Relaxed surfaces of TaMn (Pm-3m)

Miller indices refer to the conventional cell with roughly a = 3.0 Å. A slab's termination, or an adsorbate's site, needn't be the most stable one. Unless it was free, the lattice is the bulk crystal's, which may come from another functional.

A (100) slab (5 Mn and 5 Ta atoms), relaxed in PBEsol with the first 4 atoms held:
10
Lattice="3.0257 0 0 0 3.0257 0 0 0 28.5157" pbc="T T F"
Mn 1.513 1.513 11.989
Ta 0 0 13.501
Mn 1.513 1.513 15.014
Ta 0 0 16.527
Ta 0 0 7.527
Mn 1.513 1.513 8.932
Ta 0 0 10.485
Mn 1.513 1.513 17.989
Ta 0 0 19.577
Mn 1.513 1.513 20.835

A (210) slab (24 Mn and 24 Ta atoms), relaxed in PBEsol:
48
Lattice="3.0257 0 0 0 13.5313 0 0 0 31.1376" pbc="T T F"
Mn 1.513 13.06 7.718
Ta 0 1.382 8.156
Ta 0 8.256 8.237
Mn 1.513 10.017 8.889
Mn 1.513 3.338 8.96
Ta 0 5.353 9.401
Ta 0 12.162 9.426
Mn 1.513 7.419 10.113
Mn 1.513 0.671 10.203
Ta 0 2.708 10.841
Ta 0 9.482 10.866
Mn 1.513 4.761 11.483
Mn 1.513 11.507 11.528
Ta 0 6.755 12.158
Ta 0 13.521 12.183
Mn 1.513 2.033 12.883
Mn 1.513 8.786 12.872
Ta 0 4.067 13.54
Ta 0 10.828 13.552
Mn 1.513 6.09 14.205
Mn 1.513 12.853 14.224
Ta 0 1.353 14.886
Ta 0 8.112 14.885
Mn 1.513 3.392 15.566
Mn 1.513 10.139 15.572
Ta 0 5.42 16.253
Ta 0 12.178 16.251
Mn 1.513 0.678 16.914
Mn 1.513 7.442 16.933
Ta 0 2.704 17.586
Ta 0 9.465 17.598
Mn 1.513 4.746 18.265
Mn 1.513 11.498 18.255
Ta 0 0.01 18.954
Ta 0 6.777 18.98
Mn 1.513 2.024 19.609
Mn 1.513 8.77 19.655
Ta 0 4.05 20.272
Ta 0 10.823 20.297
Mn 1.513 12.861 20.934
Mn 1.513 6.112 21.024
Ta 0 1.369 21.711
Ta 0 8.178 21.737
Mn 1.513 3.515 22.249
Mn 1.513 10.193 22.177
Ta 0 5.276 22.901
Ta 0 12.149 22.982
Mn 1.513 0.471 23.42
